Relaxed point defects in LiNdS2 (R-3m)

Each is one defect in a periodic cell, named by the atoms that it adds and removes. Nearby atoms may have rearranged, and its site needn't be the most stable one. Unless it was free, the lattice is the bulk crystal's, which may come from another functional.

P in place of one S atom (Li12Nd12PS23, charge +1), loosely relaxed in r2SCAN+rVV10:
48
Lattice="-8.085 2.3339 -6.1726 -2.0213 -8.1688 -6.1726 -10.1063 1.167 6.1726" pbc="T T T"
Li -10.085 -5.832 -12.232
Nd -10.027 -3.521 -9.082
S -5.968 -5.84 -7.612
S -12.177 -2.34 -7.645
S -7.995 -2.27 -7.613
P -9.962 -5.923 -7.265
Li -16.203 -4.657 -6.256
Li -7.906 -4.367 -6.189
Li -12.169 -4.621 -6.118
Li -10.01 -1.013 -6.052
S -8.782 -6.606 -5.547
S -14.156 -3.499 -4.698
S -6.033 -3.509 -4.69
S -10.128 -3.374 -4.695
S -18.211 -3.543 -4.614
S -8.072 0.046 -4.606
S -12.065 0.072 -4.634
S -3.942 -7.041 -4.546
Nd -10.19 -5.771 -3.181
Nd -14.154 -5.836 -3.11
Nd -5.964 -5.789 -3.073
Nd -16.161 -2.378 -3.086
Nd -12.129 -2.322 -3.111
Nd -8.071 -2.343 -3.081
Nd -4.004 -2.341 -3.111
Nd -14.156 1.072 -3.084
Nd -6.012 1.122 -2.979
Nd -10.083 1.154 -2.913
S -8.101 -4.748 -1.596
S -16.12 2.397 -1.603
S -12.222 2.383 -1.554
S -12.13 -4.659 -1.518
S -6.01 -1.27 -1.47
S -10.122 -1.243 -1.452
S -1.993 -1.174 -1.487
S -14.15 -1.119 -1.498
Li -3.849 -0.179 -0.177
Li -14.059 -3.594 0.031
Li -10.193 -3.576 0.026
Li -6.108 -3.536 -0.03
Li -8.282 -0.303 -0.022
Li -16.147 0.045 0.029
Li -12.182 0.007 0.065
S -12.099 -2.435 1.54
S -8.08 -2.382 1.478
S -14.158 1.146 1.483
S -10.215 1.132 1.464
Nd -10.097 -1.167 3.07

P in place of one S atom (Li12Nd12PS23, charge +3), loosely relaxed in r2SCAN+rVV10:
48
Lattice="-8.085 2.3339 -6.1726 -2.0213 -8.1688 -6.1726 -10.1063 1.167 6.1726" pbc="T T T"
Li -10.089 -5.838 -12.303
Nd -10.118 -3.357 -9.438
S -6.032 -5.887 -7.665
S -12.127 -2.351 -7.737
S -8.145 -2.344 -7.684
Li -16.15 -4.639 -6.218
Li -10.051 -1.148 -6.172
P -10.147 -6.538 -6.118
Li -12.252 -4.271 -6.077
Li -8.026 -4.281 -6.015
S -8.369 -6.915 -4.899
S -4.051 -7.024 -4.662
S -14.167 -3.491 -4.705
S -6.054 -3.476 -4.727
S -10.128 -3.372 -4.666
S -12.132 0.053 -4.713
S -18.235 -3.55 -4.627
S -8.077 0.086 -4.648
Nd -10.206 1.129 -3.15
Nd -14.117 -5.791 -3.094
Nd -6.057 -5.795 -3.113
Nd -16.191 -2.373 -3.063
Nd -12.167 -2.305 -3.093
Nd -8.077 -2.298 -3.144
Nd -4.008 -2.325 -3.122
Nd -5.958 1.094 -3.135
Nd -14.194 1.16 -3.096
Nd -10.107 -5.678 -2.977
S -1.97 -1.134 -1.554
S -12.168 -4.605 -1.456
S -8.047 -4.613 -1.478
S -10.137 -1.166 -1.517
S -6.011 -1.213 -1.521
S -14.178 -1.117 -1.503
S -16.152 2.402 -1.52
S -12.139 2.357 -1.548
Li -8.075 -0.802 -0.23
Li -12.203 -0.077 -0.186
Li -14.194 -3.492 -0.066
Li -10.116 -3.44 -0.05
Li -3.876 -0.116 -0.145
Li -6.112 -3.554 -0.047
Li -16.106 0.024 -0.024
S -9.858 1.188 1.306
S -12.077 -2.281 1.445
S -8.099 -2.401 1.513
S -14.122 1.194 1.472
Nd -10.06 -1.174 3.129

P in place of one S atom (Li12Nd12PS23, atomic moments summing to 0.5 μB), loosely relaxed in r2SCAN+rVV10:
48
Lattice="-8.085 2.3339 -6.1726 -2.0213 -8.1688 -6.1726 -10.1063 1.167 6.1726" pbc="T T T"
Li -10.102 -5.827 -12.33
Nd -10.109 -3.455 -9.218
S -6.004 -5.837 -7.651
S -8.054 -2.284 -7.65
S -12.157 -2.309 -7.649
P -10.094 -5.825 -7.549
Li -16.201 -4.669 -6.195
Li -12.234 -4.59 -6.235
Li -8.004 -4.611 -6.223
Li -10.096 -1.113 -6.169
S -8.074 -7.004 -4.716
S -14.173 -3.491 -4.698
S -10.104 -3.486 -4.719
S -6.061 -3.495 -4.693
S -12.124 0.001 -4.683
S -4.013 -7.012 -4.647
S -18.22 -3.514 -4.634
S -8.08 0.031 -4.647
Nd -14.134 -5.825 -3.116
Nd -10.104 -5.827 -3.137
Nd -6.063 -5.826 -3.101
Nd -16.169 -2.334 -3.076
Nd -12.133 -2.348 -3.113
Nd -8.083 -2.339 -3.102
Nd -4.043 -2.339 -3.098
Nd -14.161 1.166 -3.113
Nd -6.029 1.148 -3.046
Nd -10.133 1.152 -3.05
S -12.113 -4.676 -1.513
S -8.1 -4.677 -1.508
S -14.13 -1.157 -1.502
S -10.122 -1.209 -1.492
S -6.057 -1.204 -1.481
S -2.009 -1.159 -1.514
S -12.174 2.343 -1.493
S -16.169 2.352 -1.518
Li -8.074 -0.139 -0.064
Li -14.122 -3.522 -0.011
Li -10.121 -3.526 -0.024
Li -6.074 -3.504 -0.028
Li -16.174 0.038 -0.014
Li -12.139 -0.005 -0.041
Li -4.008 0.001 0.004
S -10.1 1.169 1.44
S -8.089 -2.358 1.474
S -12.131 -2.338 1.491
S -14.155 1.165 1.493
Nd -10.094 -1.162 3.057

P in place of one S atom (Li12Nd12PS23, charge +2, atomic moments summing to 0.5 μB), loosely relaxed in r2SCAN+rVV10:
48
Lattice="-8.085 2.3339 -6.1726 -2.0213 -8.1688 -6.1726 -10.1063 1.167 6.1726" pbc="T T T"
Li -10.083 -5.835 -12.241
Nd -10.029 -3.449 -9.17
S -5.978 -5.848 -7.613
S -12.146 -2.345 -7.638
S -8.016 -2.259 -7.623
P -9.968 -5.951 -7.161
Li -16.206 -4.656 -6.257
Li -3.978 -4.762 -6.145
Li -7.898 -4.283 -6.142
Li -6.057 -1.136 -6.135
Li -9.997 -1.037 -6.089
Li -12.313 -4.484 -6.044
S -8.729 -6.608 -5.601
S -14.173 -3.488 -4.688
S -6.031 -3.512 -4.673
S -10.137 -3.387 -4.705
S -3.957 -7.04 -4.552
S -18.229 -3.566 -4.581
S -8.06 0.043 -4.6
S -12.097 0.056 -4.649
Nd -10.189 -5.764 -3.174
Nd -14.152 -5.837 -3.102
Nd -16.178 -2.381 -3.07
Nd -12.13 -2.33 -3.093
Nd -8.074 -2.348 -3.078
Nd -3.999 -2.337 -3.107
Nd -5.952 -5.781 -3.043
Nd -14.165 1.05 -3.03
Nd -10.126 1.106 -3.005
Nd -5.978 1.087 -3.003
S -8.108 -4.754 -1.589
S -16.121 2.409 -1.603
S -12.115 -4.676 -1.52
S -6.008 -1.273 -1.468
S -10.123 -1.241 -1.456
S -1.976 -1.18 -1.501
S -14.15 -1.145 -1.472
S -12.18 2.368 -1.544
Li -3.797 -0.213 -0.155
Li -10.183 -3.561 -0.002
Li -6.119 -3.535 -0.007
Li -8.256 -0.38 -0.043
Li -12.143 -0.003 0.025
S -10.19 1.169 1.414
S -12.099 -2.404 1.514
S -8.063 -2.387 1.486
S -14.178 1.158 1.495
Nd -10.081 -1.149 3.053
